Relaxed crystal structures

Mn3CoNi2 (C2/m), relaxed in r2SCAN:
{"group": "C2/m", "cell": {"a": 4.495, "b": 7.913, "c": 4.326, "beta": 109.2}, "sites": [["Co", "2a", 0, 0, 0], ["Ni", "4g", 0, 0.3367, 0], ["Mn", "2d", 0, 0.5, 0.5], ["Mn", "4h", 0, 0.1659, 0.5]]}
